Relaxed structures: P63mc InN(10-10) on Pnma TaVO5(100)

2 cells of InN(10-10) on 1 of TaVO5(100), with [0001] along [010]; the film is strained by −1.8% and −3.2% in the plane and +2.4% along its normal. The learned potential PET-MAD placed the film on the substrate, for up to three pairs of terminations. DFT then relaxed up to 6 Å on each side of the interface, with the rest of the substrate held and the rest of the film rigid, and the same atoms of each slab alone.

The interface (32 In, 32 N, 40 O, 8 Ta and 8 V atoms), relaxed in r2SCAN+rVV10:
120
Lattice="5.5396 0 0 0 6.9512 0 0 0 64" pbc="T T F"
O 4.163 6.663 7.33
V 4.144 0.295 8.789
O 0.03 1.33 9.015
O 2.696 1.305 8.987
O 4.145 5.915 9.958
Ta 1.382 2.151 10.095
O 0.051 3.513 10.518
O 2.739 3.493 10.5
Ta 4.153 4.488 11.252
O 1.392 1.106 11.598
O 2.74 5.681 12.248
O 5.529 5.71 12.257
V 1.376 6.563 12.566
O 4.152 3.55 13.036
O 1.385 0.178 14.159
V 4.155 3.281 14.744
O 0.007 2.395 15.133
O 2.763 2.395 15.133
O 4.155 4.744 15.629
Ta 1.385 1.099 15.888
O 0 0 16.582
O 2.77 0 16.582
Ta 4.155 5.852 17.276
O 1.385 2.207 17.535
O 2.777 4.556 18.031
O 5.533 4.556 18.031
V 1.385 3.67 18.419
O 4.155 6.773 19.004
O 1.385 3.298 20.103
V 4.155 0.195 20.688
O 0.007 1.08 21.076
O 2.763 1.08 21.076
O 4.155 5.682 21.572
Ta 1.385 2.377 21.831
O 0 3.476 22.525
O 2.77 3.476 22.525
Ta 4.155 4.574 23.219
O 1.385 1.269 23.478
O 2.777 5.871 23.974
O 5.533 5.871 23.974
V 1.385 6.756 24.363
O 4.155 3.654 24.947
O 1.41 0.118 26.082
V 4.293 3.159 26.562
O 0.225 2.413 26.816
O 3.015 2.17 26.972
O 4.238 4.696 27.491
Ta 1.461 1.07 27.807
O 5.49 0.194 28.555
O 2.774 6.929 28.632
Ta 4.245 5.726 29.004
O 1.501 2.494 29.16
O 0.186 4.897 29.983
O 3.025 4.722 30.128
V 1.53 3.823 30.271
O 1.411 3.228 31.778
N 3.962 6.643 33.499
N 3.999 3.166 33.606
In 0.508 3.167 33.75
In 0.449 6.642 33.806
In 3.389 1.422 34.574
In 3.389 4.91 34.572
N 1.257 1.419 34.685
N 1.257 4.915 34.688
In 0.592 1.429 36.749
N 3.991 1.424 36.697
In 0.592 4.905 36.75
N 3.991 4.91 36.696
N 1.234 3.167 37.804
In 3.385 3.167 37.772
N 1.23 6.643 37.808
In 3.378 6.642 37.779
N 3.991 3.168 39.844
N 3.991 6.644 39.844
In 0.598 3.165 39.851
In 0.598 6.641 39.851
N 1.221 1.43 40.936
In 3.368 1.429 40.93
N 1.221 4.905 40.936
In 3.368 4.904 40.93
In 0.598 1.428 42.991
N 3.991 1.43 42.983
In 0.598 4.903 42.991
N 3.991 4.906 42.983
N 1.221 3.167 44.076
In 3.368 3.167 44.07
N 1.221 6.643 44.076
In 3.368 6.642 44.07
In 0.598 3.165 46.131
N 3.991 3.168 46.123
In 0.598 6.641 46.131
N 3.991 6.644 46.123
N 1.221 1.43 47.216
In 3.368 1.429 47.21
N 1.221 4.905 47.216
In 3.368 4.904 47.21
In 0.598 1.428 49.271
N 3.991 1.43 49.263
In 0.598 4.903 49.271
N 3.991 4.906 49.263
In 3.368 3.167 50.35
In 3.368 6.642 50.35
N 1.221 3.167 50.356
N 1.221 6.643 50.356
In 0.612 3.164 52.421
N 4.004 3.164 52.398
In 0.612 6.639 52.421
N 4.004 6.64 52.398
In 3.351 1.426 53.431
In 3.351 4.902 53.431
N 1.214 1.426 53.507
N 1.214 4.902 53.507
N 4.014 1.424 55.522
N 4.014 4.899 55.522
In 0.605 1.423 55.624
In 0.605 4.898 55.624
In 3.182 3.162 56.351
In 3.182 6.637 56.351
N 1.174 3.16 56.666
N 1.174 6.635 56.666

The strained slab of P63mc InN(10-10) alone (32 In and 32 N atoms), relaxed in r2SCAN+rVV10:
64
Lattice="5.5396 0 0 0 6.9512 0 0 0 38.4" pbc="T T F"
N 3.951 3.163 7.634
N 3.951 6.639 7.634
In 0.433 3.163 7.914
In 0.433 6.639 7.914
In 3.384 1.425 8.673
In 3.384 4.901 8.673
N 1.253 1.426 8.775
N 1.253 4.901 8.775
N 3.992 1.427 10.795
N 3.992 4.903 10.795
In 0.591 1.427 10.857
In 0.591 4.903 10.857
N 1.24 3.165 11.903
In 3.389 3.165 11.876
N 1.24 6.641 11.903
In 3.389 6.641 11.876
N 4 3.169 13.943
N 4 6.644 13.943
In 0.607 3.166 13.951
In 0.607 6.642 13.951
N 1.23 1.43 15.036
In 3.377 1.43 15.029
N 1.23 4.906 15.036
In 3.377 4.905 15.029
In 0.607 1.428 17.091
N 4 1.431 17.083
In 0.607 4.904 17.091
N 4 4.907 17.083
N 1.23 3.168 18.176
In 3.377 3.167 18.169
N 1.23 6.644 18.176
In 3.377 6.643 18.169
In 0.607 3.166 20.231
N 4 3.169 20.223
In 0.607 6.642 20.231
N 4 6.644 20.223
N 1.23 1.43 21.316
In 3.377 1.43 21.309
N 1.23 4.906 21.316
In 3.377 4.905 21.309
In 0.607 1.428 23.371
N 4 1.431 23.363
In 0.607 4.904 23.371
N 4 4.907 23.363
In 3.377 3.167 24.449
In 3.377 6.643 24.449
N 1.23 3.168 24.456
N 1.23 6.644 24.456
In 0.622 3.164 26.52
N 4.013 3.165 26.498
In 0.622 6.64 26.52
N 4.013 6.641 26.498
In 3.361 1.427 27.53
In 3.361 4.902 27.53
N 1.224 1.427 27.606
N 1.224 4.902 27.606
N 4.024 1.424 29.622
N 4.024 4.9 29.622
In 0.614 1.423 29.724
In 0.614 4.899 29.724
In 3.192 3.162 30.451
In 3.192 6.638 30.451
N 1.184 3.161 30.765
N 1.184 6.636 30.765
